Relaxed structures from a DFT study of CH4 adsorbed on a free monolayer of h-BN

They can include metastable forms and reference structures, such as a clean host or a free molecule. Learned potentials proposed many of the starting structures, and made any amorphous part.

A slab (B25CH4N25), relaxed in r2SCAN+rVV10 with the first atom held:
55
Lattice="12.5026 0 0 -6.2513 10.8276 0 0 0 17" pbc="T T F"
B 0 1.444 5.028
N 1.25 0.722 5.029
N 3.751 0.722 5.029
N 6.251 0.722 5.03
N 8.752 0.722 5.031
N 11.252 0.722 5.033
B 2.5 1.444 5.025
B 5.001 1.444 5.028
B 7.501 1.444 5.03
B 10.002 1.444 5.031
N 0 2.888 5.018
N 2.5 2.888 5.014
N 5.001 2.887 5.025
N 7.501 2.887 5.03
N 10.002 2.887 5.028
B -1.25 3.609 5.019
B 1.25 3.61 5.002
B 3.751 3.609 5.016
B 6.251 3.609 5.028
B 8.752 3.609 5.029
N -1.25 5.053 5.015
N 1.25 5.053 4.977
N 3.75 5.053 5.012
N 6.251 5.053 5.028
N 8.752 5.053 5.029
B -2.5 5.775 5.024
B 0.001 5.774 5
B 2.5 5.774 4.999
B 5.001 5.775 5.022
B 7.501 5.775 5.029
N -2.501 7.218 5.026
N 0 7.218 5.013
N 2.5 7.218 5.012
N 5.001 7.218 5.025
N 7.502 7.218 5.03
B -3.751 7.94 5.03
B -1.25 7.94 5.023
B 1.25 7.94 5.015
B 3.751 7.94 5.023
B 6.251 7.94 5.03
N -3.751 9.384 5.032
N -1.25 9.384 5.028
N 1.25 9.384 5.025
N 3.751 9.384 5.029
N 6.251 9.384 5.032
B -5.001 10.106 5.032
B -2.501 10.106 5.03
B 0 10.106 5.028
B 2.5 10.106 5.029
B 5.001 10.106 5.032
H 2.256 4.594 7.932
H 1.346 6.12 7.94
H 0.48 4.57 7.991
C 1.373 5.1 8.319
H 1.409 5.115 9.406

A slab (B25CH4N25), relaxed in r2SCAN+rVV10 with the first atom held:
55
Lattice="12.5026 0 0 -6.2513 10.8276 0 0 0 17" pbc="T T F"
B 0 1.444 5.028
N 1.25 0.722 5.03
N 3.751 0.722 5.029
N 6.251 0.722 5.028
N 8.752 0.722 5.03
N 11.252 0.722 5.03
B 2.501 1.444 5.03
B 5.001 1.444 5.03
B 7.502 1.444 5.03
B 10.002 1.444 5.03
N 0 2.888 5.023
N 2.5 2.888 5.028
N 5.001 2.888 5.032
N 7.502 2.888 5.031
N 10.002 2.888 5.027
B -1.25 3.61 5.021
B 1.25 3.61 5.022
B 3.751 3.609 5.029
B 6.251 3.609 5.032
B 8.752 3.609 5.028
N -1.25 5.053 5.01
N 1.25 5.053 5.012
N 3.751 5.053 5.027
N 6.251 5.053 5.032
N 8.752 5.053 5.025
B -2.5 5.775 5.015
B 0 5.776 4.998
B 2.5 5.775 5.017
B 5.001 5.775 5.03
B 7.502 5.775 5.029
N -2.5 7.219 5.013
N 0 7.219 4.978
N 2.5 7.219 5.015
N 5.001 7.219 5.03
N 7.502 7.219 5.029
B -3.751 7.94 5.024
B -1.249 7.94 5.001
B 1.25 7.94 5.002
B 3.751 7.94 5.026
B 6.251 7.94 5.031
N -3.751 9.384 5.026
N -1.25 9.384 5.015
N 1.25 9.384 5.017
N 3.751 9.384 5.028
N 6.251 9.384 5.031
B -5.001 10.106 5.03
B -2.5 10.106 5.024
B 0 10.106 5.019
B 2.5 10.106 5.026
B 5.001 10.106 5.03
H 0.706 6.328 7.934
H -1.036 6.676 7.903
H 0.134 8.007 8.036
C -0.077 6.978 8.322
H -0.112 6.899 9.406

A slab (B25CH4N25), relaxed in r2SCAN+rVV10 with the first atom held:
55
Lattice="12.5026 0 0 -6.2513 10.8276 0 0 0 17" pbc="T T F"
B 0 1.444 5.028
N 1.25 0.722 5.035
N 3.751 0.722 5.037
N 6.251 0.722 5.034
N 8.752 0.722 5.029
N 11.252 0.722 5.03
B 2.5 1.444 5.036
B 5.001 1.444 5.036
B 7.502 1.444 5.03
B 10.002 1.444 5.021
N 0 2.887 5.018
N 2.501 2.887 5.035
N 5.001 2.887 5.037
N 7.502 2.887 5.028
N 10.002 2.887 5.007
B -1.25 3.609 5.01
B 1.25 3.609 5.027
B 3.751 3.609 5.037
B 6.251 3.609 5.034
B 8.752 3.609 5.019
N -1.25 5.053 5.006
N 1.25 5.053 5.03
N 3.751 5.053 5.038
N 6.252 5.053 5.036
N 8.752 5.053 5.025
B -2.5 5.775 5.018
B 0 5.775 5.02
B 2.5 5.775 5.035
B 5.001 5.775 5.038
B 7.502 5.775 5.033
N -2.5 7.218 5.027
N 0 7.218 5.028
N 2.5 7.218 5.036
N 5.001 7.218 5.038
N 7.502 7.218 5.035
B -3.751 7.94 5.034
B -1.25 7.94 5.029
B 1.25 7.94 5.033
B 3.751 7.94 5.037
B 6.251 7.94 5.038
N -3.751 9.384 5.037
N -1.25 9.384 5.034
N 1.25 9.384 5.035
N 3.751 9.384 5.036
N 6.251 9.384 5.038
B -5.001 10.106 5.037
B -2.501 10.106 5.036
B 0 10.106 5.034
B 2.501 10.106 5.034
B 5.001 10.106 5.035
H -2.371 4.291 7.94
H -1.521 2.733 8.018
H -0.597 4.25 8.013
C -1.511 3.768 8.355
H -1.554 3.798 9.441

A slab (B25CH4N25), relaxed in r2SCAN+rVV10 with the first atom held:
55
Lattice="12.5026 0 0 -6.2513 10.8276 0 0 0 17" pbc="T T F"
B 0 1.444 5.028
N 1.25 0.722 5.029
N 3.751 0.722 5.022
N 6.252 0.722 5.017
N 8.752 0.722 5.016
N 11.252 0.722 5.026
B 2.501 1.444 5.026
B 5.001 1.444 5.018
B 7.502 1.444 5.012
B 10.002 1.444 5.015
N 0 2.888 5.022
N 2.501 2.888 5.024
N 5.001 2.888 5.016
N 7.502 2.888 5.003
N 10.002 2.888 5
B -1.25 3.609 5.007
B 1.25 3.609 5.022
B 3.751 3.609 5.019
B 6.252 3.61 5.007
B 8.752 3.61 4.99
N -1.25 5.053 5
N 1.25 5.053 5.017
N 3.751 5.053 5.018
N 6.252 5.053 5.004
N 8.752 5.053 4.973
B -2.501 5.775 4.99
B 0 5.775 5.01
B 2.501 5.775 5.018
B 5.001 5.775 5.013
B 7.502 5.775 4.993
N -2.5 7.218 5.002
N 0 7.219 5.012
N 2.501 7.219 5.018
N 5.001 7.219 5.016
N 7.502 7.218 5.006
B -3.751 7.94 5.008
B -1.25 7.94 5.011
B 1.25 7.94 5.016
B 3.751 7.94 5.019
B 6.252 7.94 5.015
N -3.751 9.384 5.018
N -1.25 9.384 5.016
N 1.25 9.384 5.018
N 3.751 9.384 5.021
N 6.252 9.384 5.023
B -5.001 10.106 5.024
B -2.5 10.106 5.019
B 0 10.106 5.017
B 2.501 10.106 5.019
B 5.001 10.106 5.024
H -2.329 4.715 7.85
H 8.744 3.667 7.97
H 8.567 5.431 8.097
C 9.207 4.583 8.333
H 9.345 4.518 9.411
